Relaxed point defects in Mo2S6Si (Cmm2)

Each is one defect in a periodic cell, named by the atoms that it adds and removes. Nearby atoms may have rearranged, and its site needn't be the most stable one. Unless it was free, the lattice is the bulk crystal's, which may come from another functional.

Ta in place of one Mo atom (Mo35S108Si18Ta, charge +1), loosely relaxed in r2SCAN+rVV10:
162
Lattice="-9.1442 11.8316 -5.5399 9.1442 11.8316 -5.5399 -3.0481 -11.8316 -11.0798" pbc="T T T"
S -3.088 10.26 -20.34
Ta -1.538 11.831 -19.374
S -6.094 4.81 -18.662
S -0.001 4.812 -18.661
S -3.048 7.029 -18.662
Si -7.619 5.915 -17.553
Si -4.572 5.919 -17.554
Si -1.525 5.921 -17.554
Si 1.523 5.918 -17.554
S -4.582 10.269 -17.542
S -1.521 10.267 -17.492
S -1.519 13.396 -17.492
Mo -3.037 -0.001 -16.605
Mo -0.008 0 -16.612
Mo 3.029 0 -16.607
Mo -3.057 11.832 -16.581
Mo 0.014 11.832 -16.56
S -9.143 4.805 -16.447
S -3.048 4.812 -16.447
S 3.048 4.81 -16.447
S -6.096 7.024 -16.446
S 0 7.028 -16.447
S -9.103 -1.566 -14.791
S -6.06 -1.567 -14.788
S -3.037 -1.574 -14.77
S -0.011 -1.574 -14.783
S 3.018 -1.567 -14.774
S -9.102 1.563 -14.791
S -6.06 1.564 -14.788
S -3.037 1.573 -14.771
S -0.011 1.573 -14.784
S 3.018 1.568 -14.774
S 6.058 1.572 -14.801
S -6.103 10.266 -14.765
S -3.057 10.271 -14.753
S -3.056 13.394 -14.753
S 0.009 10.266 -14.737
S 0.01 13.398 -14.738
Mo -7.572 -0.002 -13.85
Mo -4.549 -0.001 -13.829
Mo -1.522 0 -13.833
Mo 1.5 0.001 -13.836
Mo 4.531 0.001 -13.839
Mo -4.582 11.832 -13.816
Mo -1.525 11.832 -13.816
Mo 1.542 11.832 -13.821
S -3.049 -7.026 -13.122
S -6.096 -4.807 -13.121
S 0 -4.812 -13.121
S -6.096 4.807 -13.123
S 0.001 4.811 -13.125
S 6.096 4.803 -13.122
S -9.145 7.019 -13.12
S -3.047 7.021 -13.124
S 3.049 7.02 -13.124
S -3.047 16.644 -13.121
S 0 18.859 -13.122
Si -4.571 -5.916 -12.014
Si -1.524 -5.919 -12.014
S -7.616 -1.562 -12.004
S -4.563 -1.572 -11.999
S -1.526 -1.573 -12.002
S 1.517 -1.568 -12.002
S -7.616 1.56 -12.005
S -4.563 1.57 -12
S -1.527 1.573 -12.002
S 1.516 1.569 -12.002
S 4.562 1.565 -12.002
Si -7.62 5.912 -12.014
Si -4.571 5.914 -12.015
Si -1.523 5.915 -12.014
Si 1.524 5.915 -12.014
Si 4.572 5.913 -12.015
S -7.622 10.262 -12.001
S -4.575 10.262 -11.992
S -1.518 10.26 -11.989
S 1.528 10.26 -11.992
S 4.573 10.259 -12.002
S -4.575 13.401 -11.991
S -1.518 13.403 -11.989
S 1.528 13.403 -11.993
Si -1.523 17.75 -12.014
Si 1.524 17.752 -12.014
Mo -6.096 -0.001 -11.073
Mo -3.044 -0.001 -11.06
Mo -0.007 0 -11.068
Mo 3.046 0.001 -11.065
Mo -6.097 11.832 -11.06
Mo -3.042 11.832 -11.062
Mo 0.005 11.832 -11.054
Mo 3.052 11.832 -11.066
S -3.047 -4.81 -10.907
S -9.144 4.803 -10.907
S -3.047 4.81 -10.906
S 3.048 4.808 -10.906
S -6.096 7.02 -10.908
S 0.001 7.022 -10.906
S 6.096 7.019 -10.908
S 0.002 16.642 -10.907
S -6.089 -1.569 -9.237
S -3.047 -1.572 -9.226
S -0.004 -1.57 -9.238
S -6.088 1.568 -9.237
S -3.047 1.572 -9.227
S -0.004 1.57 -9.239
S 3.041 1.567 -9.224
S -6.097 10.264 -9.229
S -3.038 10.26 -9.241
S 0.007 10.258 -9.226
S 3.047 10.259 -9.241
S 6.086 10.258 -9.237
S -6.096 13.398 -9.228
S -3.038 13.402 -9.24
S 0.006 13.404 -9.225
S 3.047 13.405 -9.241
Mo -4.569 0 -8.291
Mo -1.523 0 -8.294
Mo 1.517 0 -8.291
Mo -7.625 11.831 -8.29
Mo -4.562 11.831 -8.309
Mo -1.515 11.831 -8.294
Mo 1.529 11.831 -8.295
Mo 4.566 11.832 -8.301
S -6.096 4.813 -7.58
S 0 4.811 -7.584
S -3.047 7.023 -7.583
S 3.047 7.021 -7.584
Si -1.524 -5.92 -6.474
S -1.53 -1.572 -6.465
S -4.571 1.573 -6.463
S -1.529 1.572 -6.465
S 1.523 1.57 -6.461
Si -4.571 5.919 -6.474
Si -1.523 5.916 -6.474
Si 1.523 5.916 -6.475
Si 4.571 5.918 -6.474
S -7.621 10.265 -6.468
S -4.555 10.267 -6.48
S -1.506 10.257 -6.468
S 1.524 10.256 -6.467
S 4.561 10.26 -6.47
S 7.599 10.27 -6.481
S -7.619 13.396 -6.468
S -4.555 13.393 -6.479
S -1.507 13.403 -6.468
S 1.524 13.406 -6.466
S 4.561 13.403 -6.47
S 7.599 13.394 -6.481
Mo 9.126 11.831 -5.559
Mo -3.051 0 -5.527
Mo -0.005 0 -5.535
Mo -6.076 11.83 -5.545
Mo -3.028 11.83 -5.538
S -3.048 4.811 -5.365
S 3.048 4.81 -5.366
S -6.095 7.028 -5.367
S 0 7.021 -5.364
S 6.097 7.024 -5.366
S -0.005 -1.566 -3.706
S -3.058 1.574 -3.697
S -0.004 1.565 -3.706
Mo -1.534 0 -2.773

Ta in place of one Mo atom (Mo35S108Si18Ta, charge -1), relaxed in r2SCAN+rVV10:
162
Lattice="-9.1442 11.8316 -5.5399 9.1442 11.8316 -5.5399 -3.0481 -11.8316 -11.0798" pbc="T T T"
S -3.074 10.245 -20.331
Ta -1.525 11.832 -19.359
S -6.096 4.817 -18.667
S -0.001 4.816 -18.666
S -3.048 7.019 -18.669
Si -7.621 5.915 -17.553
Si -4.571 5.919 -17.556
Si -1.525 5.92 -17.554
Si 1.524 5.916 -17.552
S -1.524 10.242 -17.497
S -4.575 10.265 -17.539
S -1.524 13.421 -17.497
Mo -9.138 0 -16.615
Mo -6.088 0 -16.61
Mo -3.045 0 -16.606
Mo -0.004 0 -16.613
Mo 3.039 0 -16.606
Mo -3.057 11.832 -16.586
Mo 0.008 11.832 -16.578
S -9.146 4.814 -16.442
S -3.048 4.816 -16.442
S 3.048 4.813 -16.442
S -6.096 7.017 -16.443
S 0.001 7.018 -16.441
S -9.119 -1.588 -14.778
S -6.086 -1.572 -14.78
S -3.046 -1.574 -14.769
S -0.004 -1.571 -14.782
S 3.036 -1.574 -14.769
S -9.119 1.588 -14.778
S -6.086 1.572 -14.78
S -3.045 1.574 -14.77
S -0.004 1.571 -14.783
S 3.036 1.574 -14.769
S 6.07 1.588 -14.792
S -6.096 10.261 -14.762
S -3.051 10.261 -14.763
S 0.001 10.257 -14.751
S -3.051 13.402 -14.763
S 0.001 13.406 -14.751
Mo -7.598 0 -13.834
Mo -4.565 0 -13.84
Mo -1.525 0 -13.839
Mo 1.514 0 -13.84
Mo 4.549 0 -13.836
Mo -4.571 11.831 -13.821
Mo -1.524 11.832 -13.82
Mo 1.523 11.831 -13.823
S -3.048 -7.015 -13.128
S -6.097 -4.815 -13.127
S 0.001 -4.815 -13.128
S -6.097 4.815 -13.127
S 0.001 4.816 -13.126
S 6.098 4.813 -13.129
S -9.145 7.016 -13.126
S -3.048 7.016 -13.127
S 3.05 7.016 -13.126
S -3.047 16.648 -13.127
S 0.001 18.849 -13.128
Si -4.573 -5.917 -12.015
Si -1.523 -5.916 -12.015
S -7.622 -1.567 -11.999
S -4.571 -1.57 -12.003
S -1.527 -1.571 -12.003
S 1.524 -1.57 -12.003
S -7.622 1.567 -11.999
S -4.571 1.57 -12.003
S -1.527 1.57 -12.003
S 1.524 1.57 -12.003
S 4.569 1.567 -11.999
Si -7.621 5.915 -12.013
Si -4.573 5.916 -12.015
Si -1.524 5.916 -12.014
Si 1.526 5.916 -12.013
Si 4.575 5.913 -12.016
S -7.619 10.261 -11.997
S -4.574 10.26 -11.992
S -1.523 10.258 -11.993
S 1.521 10.258 -11.994
S 4.571 10.26 -12.001
S -4.573 13.403 -11.992
S -1.523 13.405 -11.993
S 1.521 13.404 -11.995
Si -1.523 17.75 -12.014
Si 1.525 17.749 -12.014
Mo -6.094 0 -11.067
Mo -3.048 0 -11.064
Mo -0.002 0 -11.07
Mo 3.044 0 -11.06
Mo -6.096 11.832 -11.056
Mo -3.046 11.831 -11.06
Mo 0 11.831 -11.055
Mo 3.046 11.831 -11.065
S -3.049 -4.814 -10.904
S -9.143 4.813 -10.901
S -3.048 4.815 -10.903
S 3.05 4.814 -10.903
S -6.096 7.018 -10.903
S 0 7.017 -10.903
S 6.097 7.017 -10.903
S 0 16.646 -10.904
S -6.099 -1.569 -9.236
S -3.05 -1.571 -9.226
S -0.001 -1.569 -9.238
S -6.099 1.569 -9.236
S -3.05 1.571 -9.226
S 0 1.569 -9.238
S 3.049 1.57 -9.222
S -6.095 10.26 -9.221
S -3.046 10.259 -9.235
S 0 10.257 -9.223
S 3.046 10.259 -9.238
S 6.092 10.258 -9.228
S -6.095 13.403 -9.221
S -3.046 13.404 -9.235
S 0 13.406 -9.223
S 3.046 13.403 -9.238
Mo -4.575 0 -8.293
Mo -1.525 0 -8.294
Mo 1.523 0 -8.291
Mo -7.622 11.832 -8.294
Mo -4.565 11.831 -8.292
Mo -1.521 11.831 -8.293
Mo 1.524 11.831 -8.295
Mo 4.567 11.832 -8.296
S -6.096 4.815 -7.588
S 0 4.815 -7.586
S -3.049 7.016 -7.587
S 3.049 7.016 -7.586
Si -1.524 -5.92 -6.474
S -1.527 -1.571 -6.461
S -4.574 1.571 -6.461
S -1.527 1.571 -6.461
S 1.525 1.57 -6.458
Si -4.575 5.918 -6.474
Si -1.525 5.916 -6.474
Si 1.525 5.916 -6.474
Si 4.574 5.917 -6.473
S -7.62 10.262 -6.462
S -4.569 10.258 -6.463
S -1.52 10.258 -6.462
S 1.522 10.258 -6.464
S 4.57 10.259 -6.464
S 7.612 10.259 -6.466
S -7.619 13.401 -6.462
S -4.569 13.404 -6.463
S -1.52 13.404 -6.462
S 1.522 13.405 -6.464
S 4.57 13.404 -6.464
S 7.612 13.404 -6.466
Mo -3.052 0 -5.523
Mo -0.002 0 -5.527
Mo 9.136 11.832 -5.542
S -3.05 4.814 -5.363
S 3.049 4.814 -5.363
S -6.098 7.019 -5.362
S 0 7.017 -5.363
S 6.097 7.019 -5.361
S -0.003 -1.57 -3.697
S -3.053 1.573 -3.688
S -0.003 1.57 -3.697
Mo -1.532 0 -2.757

Ta in place of one Mo atom (Mo35S108Si18Ta, atomic moments summing to 0.8 μB), relaxed in r2SCAN+rVV10:
162
Lattice="-9.1442 11.8316 -5.5399 9.1442 11.8316 -5.5399 -3.0481 -11.8316 -11.0798" pbc="T T T"
S -3.086 10.256 -20.34
Ta -1.538 11.831 -19.371
S -6.095 4.812 -18.664
S -0.001 4.813 -18.663
S -3.048 7.025 -18.664
Si -7.62 5.915 -17.554
Si -4.572 5.919 -17.555
Si -1.525 5.92 -17.554
Si 1.524 5.917 -17.553
S -4.581 10.266 -17.541
S -1.522 10.261 -17.492
S -1.521 13.402 -17.493
Mo -6.08 -0.001 -16.617
Mo -3.04 -0.001 -16.606
Mo -0.005 -0.001 -16.612
Mo 3.033 0 -16.608
Mo -3.059 11.832 -16.582
Mo 0.012 11.831 -16.564
S -9.144 4.809 -16.446
S -3.048 4.813 -16.446
S 3.048 4.81 -16.445
S -6.096 7.022 -16.445
S 0 7.024 -16.445
S -9.107 -1.571 -14.788
S -6.067 -1.569 -14.787
S -3.039 -1.574 -14.77
S -0.008 -1.573 -14.783
S 3.024 -1.571 -14.772
S -9.107 1.569 -14.788
S -6.067 1.568 -14.787
S -3.039 1.573 -14.77
S -0.008 1.572 -14.783
S 3.024 1.57 -14.772
S 6.059 1.576 -14.8
S -6.1 10.263 -14.763
S -3.055 10.265 -14.756
S -3.055 13.398 -14.756
S 0.006 10.262 -14.74
S 0.006 13.401 -14.74
Mo -7.579 -0.001 -13.846
Mo -4.554 0 -13.834
Mo -1.522 0 -13.835
Mo 1.506 0 -13.837
Mo 4.536 0 -13.837
Mo -4.578 11.832 -13.818
Mo -1.525 11.832 -13.817
Mo 1.534 11.831 -13.821
S -3.048 -7.022 -13.124
S -6.096 -4.81 -13.123
S 0 -4.812 -13.124
S -6.096 4.81 -13.124
S 0.001 4.812 -13.125
S 6.097 4.807 -13.124
S -9.145 7.019 -13.123
S -3.048 7.019 -13.125
S 3.049 7.019 -13.125
S -3.047 16.645 -13.123
S 0 18.855 -13.124
Si -4.572 -5.916 -12.014
Si -1.524 -5.917 -12.014
S -7.619 -1.563 -12.002
S -4.565 -1.571 -12.001
S -1.525 -1.572 -12.002
S 1.52 -1.569 -12.002
S -7.618 1.562 -12.003
S -4.565 1.57 -12.001
S -1.526 1.572 -12.002
S 1.52 1.569 -12.002
S 4.564 1.566 -12.001
Si -7.62 5.914 -12.014
Si -4.572 5.915 -12.015
Si -1.523 5.915 -12.014
Si 1.525 5.915 -12.014
Si 4.573 5.913 -12.015
S -7.62 10.26 -12
S -4.575 10.26 -11.992
S -1.521 10.259 -11.99
S 1.526 10.259 -11.992
S 4.573 10.259 -12.002
S -4.575 13.403 -11.992
S -1.521 13.404 -11.99
S 1.526 13.404 -11.992
Si -1.523 17.75 -12.014
Si 1.524 17.75 -12.014
Mo -6.094 0 -11.07
Mo -3.045 0 -11.061
Mo -0.004 0 -11.068
Mo 3.044 0 -11.062
Mo -6.097 11.831 -11.059
Mo -3.045 11.831 -11.063
Mo 0.003 11.831 -11.056
Mo 3.05 11.832 -11.066
S -3.048 -4.811 -10.906
S -9.144 4.807 -10.905
S -3.048 4.811 -10.905
S 3.049 4.809 -10.905
S -6.096 7.02 -10.906
S 0.001 7.021 -10.905
S 6.096 7.019 -10.906
S 0.001 16.643 -10.906
S -6.093 -1.569 -9.236
S -3.047 -1.572 -9.226
S -0.002 -1.57 -9.238
S -6.092 1.568 -9.236
S -3.047 1.572 -9.226
S -0.001 1.57 -9.238
S 3.045 1.569 -9.222
S -6.096 10.261 -9.227
S -3.041 10.259 -9.24
S 0.004 10.257 -9.225
S 3.047 10.259 -9.24
S 6.089 10.258 -9.234
S -6.096 13.401 -9.227
S -3.041 13.403 -9.239
S 0.004 13.405 -9.225
S 3.047 13.404 -9.24
Mo -4.57 0 -8.292
Mo -1.524 0 -8.294
Mo 1.52 0 -8.291
Mo -7.623 11.831 -8.295
Mo -4.563 11.831 -8.304
Mo -1.518 11.831 -8.296
Mo 1.527 11.831 -8.295
Mo 4.567 11.832 -8.3
S -6.096 4.813 -7.583
S 0 4.812 -7.585
S -3.048 7.021 -7.585
S 3.048 7.02 -7.585
Si -1.524 -5.919 -6.474
S -1.528 -1.572 -6.463
S -4.571 1.572 -6.462
S -1.527 1.572 -6.463
S 1.524 1.571 -6.46
Si -4.572 5.918 -6.474
Si -1.524 5.916 -6.474
Si 1.524 5.916 -6.475
Si 4.572 5.917 -6.473
S -7.621 10.263 -6.467
S -4.559 10.263 -6.475
S -1.511 10.257 -6.467
S 1.524 10.257 -6.466
S 4.564 10.259 -6.469
S 7.603 10.264 -6.477
S -7.62 13.399 -6.467
S -4.559 13.398 -6.475
S -1.511 13.404 -6.467
S 1.524 13.405 -6.466
S 4.564 13.403 -6.468
S 7.603 13.399 -6.477
Mo 9.129 11.831 -5.557
Mo -3.05 0 -5.526
Mo -0.003 0 -5.532
Mo -6.081 11.831 -5.545
S -3.049 4.811 -5.365
S 3.048 4.811 -5.365
S -6.096 7.024 -5.366
S 0 7.02 -5.364
S 6.097 7.023 -5.365
S -0.003 -1.568 -3.704
S -3.055 1.574 -3.694
S -0.003 1.568 -3.703
Mo -1.533 0 -2.768
